Relaxed structures: Fm-3m PbTe(110) on P21/c SrNb2O6(010)

3 cells of PbTe(110) on 1 of SrNb2O6(010), with [1-1-2] along [100]; the film is strained by −2.3% and −3.6% in the plane and +2.2% along its normal. The learned potential PET-MAD placed the film on the substrate, for up to three pairs of terminations. DFT then relaxed up to 6 Å on each side of the interface, with the rest of the substrate held and the rest of the film rigid, and the same atoms of each slab alone.

The interface (28 Nb, 84 O, 30 Pb, 14 Sr and 30 Te atoms), relaxed in r2SCAN+rVV10:
186
Lattice="7.6884 0 0 0.068 11.0025 0 0 0 56" pbc="T T F"
O 0.099 0.201 6.779
O 3.734 0.201 6.784
O 5.832 9.204 7.125
O 0.255 3.302 7.226
O 3.609 3.3 7.214
O 1.987 9.255 7.668
Nb 4.014 9.541 7.776
Nb 7.737 9.536 7.781
Nb 0.029 1.71 7.997
Nb 3.827 1.713 7.994
Sr 5.801 6.055 8.003
O 5.772 1.583 8.105
Sr 1.95 4.874 8.244
O 1.931 1.407 8.586
O 4.091 7.686 8.574
O 7.527 7.682 8.569
O 4.181 10.475 9.303
O 7.539 10.477 9.301
O 4.127 5.146 9.462
O 7.457 5.14 9.47
O 4.099 2.285 9.992
O 7.466 2.269 10.001
O 1.95 6.826 9.96
Nb 3.752 7.103 10.494
Nb 7.729 7.112 10.515
O 1.949 3.935 10.582
Sr 2.001 10.733 10.558
O 5.804 7.087 10.679
Sr 5.778 0.515 10.882
Nb 0.078 3.896 10.888
Nb 4.008 3.913 10.915
O 5.802 4.04 11.507
O 0.438 8.676 11.479
O 3.497 8.668 11.496
O 0.259 5.815 11.928
O 3.66 5.803 11.928
O 0.265 0.287 12.296
O 3.586 0.286 12.29
O 3.467 3.17 12.734
O 5.842 9.581 12.722
O 0.396 3.179 12.763
O 5.764 1.617 13.333
Sr 5.804 5.926 13.32
Nb 4.077 9.429 13.325
Nb 0.148 9.415 13.365
Nb 3.679 1.573 13.711
Nb 7.609 1.587 13.671
Sr 1.952 5.076 13.716
O 1.992 9.386 13.703
O 1.915 1.422 14.313
O 4.289 7.832 14.302
O 7.36 7.824 14.273
O 4.171 10.717 14.745
O 7.491 10.716 14.74
O 4.137 5.216 15.084
O 7.457 5.214 15.089
O 4.255 2.331 15.527
O 1.949 6.923 15.516
O 7.326 2.322 15.556
O 1.958 3.885 16.126
Nb 3.713 7.074 16.118
Sr 1.986 10.578 16.113
Nb 7.643 7.088 16.158
Sr 5.77 0.425 16.509
Nb 0.114 3.914 16.464
Nb 4.043 3.928 16.504
O 5.798 7.118 16.496
O 5.808 4.079 17.107
O 0.43 8.68 17.066
O 3.501 8.671 17.095
O 0.299 5.788 17.533
O 3.62 5.787 17.538
O 0.265 0.287 17.882
O 3.586 0.286 17.877
O 0.396 3.179 18.349
O 3.467 3.17 18.32
O 5.842 9.581 18.309
O 5.764 1.617 18.919
Sr 5.804 5.926 18.906
Nb 4.077 9.429 18.911
Nb 0.148 9.415 18.951
Nb 3.679 1.573 19.297
Nb 7.609 1.587 19.258
Sr 1.952 5.076 19.302
O 1.992 9.386 19.289
O 1.915 1.422 19.9
O 4.289 7.832 19.888
O 7.36 7.824 19.859
O 4.171 10.717 20.332
O 7.491 10.716 20.326
O 4.11 5.214 20.688
O 7.48 5.186 20.697
O 4.265 2.354 21.108
O 1.946 6.946 21.121
O 7.323 2.32 21.153
Nb 3.743 7.082 21.691
Nb 7.668 7.106 21.738
Sr 1.952 10.537 21.727
O 1.949 3.873 21.848
Sr 5.778 0.352 22.077
Nb 0.058 3.899 22.096
Nb 4.009 3.916 22.124
O 5.802 7.069 22.071
O 0.312 8.73 22.599
O 3.627 8.733 22.581
O 5.809 4.118 22.693
O 3.623 5.825 23.14
O 0.294 5.822 23.151
O 3.559 0.52 23.269
O 0.21 0.476 23.466
O 3.582 3.303 24.004
O 5.821 9.655 23.992
O 0.288 3.255 24.056
Sr 5.801 6.044 24.398
Nb 3.919 9.285 24.54
O 1.978 9.38 24.534
Nb 7.697 9.332 24.596
Nb 3.739 1.48 24.782
Sr 1.959 5.029 24.753
Nb 7.678 1.546 24.938
O 5.739 1.715 24.851
O 4.182 7.692 25.273
O 7.412 7.739 25.409
O 1.964 1.726 25.575
O 3.963 10.821 25.782
O 7.732 10.704 25.916
Pb 1.908 0.068 27.756
Te 7.226 2.113 27.998
Te 2.103 5.689 27.99
Pb 7.128 7.55 28.163
Pb 4.567 3.793 28.257
Te 4.669 9.276 28.307
Pb 5.913 0.151 30.247
Te 3.295 1.892 30.204
Pb 0.846 3.853 30.203
Te 5.899 5.568 30.325
Pb 3.376 7.491 30.318
Te 0.833 9.308 30.282
Pb 2.046 0.119 32.711
Te 7.183 1.952 32.711
Pb 4.631 3.786 32.711
Te 2.08 5.62 32.711
Pb 7.217 7.454 32.711
Te 4.665 9.287 32.711
Pb 5.89 0.119 35.062
Te 3.339 1.952 35.062
Pb 0.787 3.786 35.062
Te 5.924 5.62 35.062
Pb 3.373 7.454 35.062
Te 0.821 9.287 35.062
Pb 2.046 0.119 37.412
Te 7.183 1.952 37.412
Pb 4.631 3.786 37.412
Te 2.08 5.62 37.412
Pb 7.217 7.454 37.412
Te 4.665 9.287 37.412
Pb 5.89 0.119 39.763
Te 3.339 1.952 39.763
Pb 0.787 3.786 39.763
Te 5.924 5.62 39.763
Pb 3.373 7.454 39.763
Te 0.821 9.287 39.763
Pb 2.046 0.119 42.114
Te 7.183 1.952 42.114
Pb 4.631 3.786 42.114
Te 2.08 5.62 42.114
Pb 7.217 7.454 42.114
Te 4.665 9.287 42.114
Pb 5.89 0.119 44.464
Te 3.339 1.952 44.464
Pb 0.787 3.786 44.464
Te 5.924 5.62 44.464
Pb 3.373 7.454 44.464
Te 0.821 9.287 44.464
Te 7.183 1.947 46.896
Te 2.08 5.615 46.896
Te 4.666 9.282 46.896
Pb 2.054 0.123 47.064
Pb 4.64 3.791 47.064
Pb 7.225 7.459 47.064
Pb 5.896 0.112 49.015
Pb 0.793 3.78 49.015
Pb 3.379 7.447 49.015
Te 3.346 1.953 49.219
Te 5.932 5.621 49.219
Te 0.829 9.288 49.219

The strained slab of Fm-3m PbTe(110) alone (30 Pb and 30 Te atoms), relaxed in r2SCAN+rVV10:
60
Lattice="7.6884 0 0 0.068 11.0025 0 0 0 34.56" pbc="T T F"
Te 7.176 1.932 6.654
Te 2.072 5.599 6.654
Te 4.658 9.267 6.654
Pb 2.041 0.094 6.909
Pb 4.627 3.762 6.91
Pb 7.212 7.429 6.91
Pb 5.881 0.099 8.809
Pb 0.779 3.767 8.81
Pb 3.364 7.434 8.81
Te 3.328 1.932 8.997
Te 5.913 5.6 8.998
Te 0.81 9.267 8.997
Pb 2.034 0.099 11.398
Te 7.171 1.933 11.398
Pb 4.62 3.767 11.398
Te 2.068 5.6 11.398
Pb 7.205 7.434 11.398
Te 4.654 9.268 11.398
Pb 5.879 0.099 13.749
Te 3.327 1.933 13.749
Pb 0.776 3.767 13.749
Te 5.913 5.6 13.749
Pb 3.361 7.434 13.749
Te 0.81 9.268 13.749
Pb 2.034 0.099 16.099
Te 7.171 1.933 16.099
Pb 4.62 3.767 16.099
Te 2.068 5.6 16.099
Pb 7.205 7.434 16.099
Te 4.654 9.268 16.099
Pb 5.879 0.099 18.45
Te 3.327 1.933 18.45
Pb 0.776 3.767 18.45
Te 5.913 5.6 18.45
Pb 3.361 7.434 18.45
Te 0.81 9.268 18.45
Pb 2.034 0.099 20.801
Te 7.171 1.933 20.801
Pb 4.62 3.767 20.801
Te 2.068 5.6 20.801
Pb 7.205 7.434 20.801
Te 4.654 9.268 20.801
Pb 5.879 0.099 23.151
Te 3.327 1.933 23.151
Pb 0.776 3.767 23.151
Te 5.913 5.6 23.151
Pb 3.361 7.434 23.151
Te 0.81 9.268 23.151
Te 7.172 1.928 25.583
Te 2.069 5.595 25.583
Te 4.654 9.263 25.583
Pb 2.043 0.104 25.751
Pb 4.628 3.771 25.751
Pb 7.214 7.439 25.751
Pb 5.885 0.092 27.701
Pb 0.782 3.76 27.701
Pb 3.367 7.428 27.701
Te 3.335 1.933 27.906
Te 5.92 5.601 27.906
Te 0.817 9.268 27.906
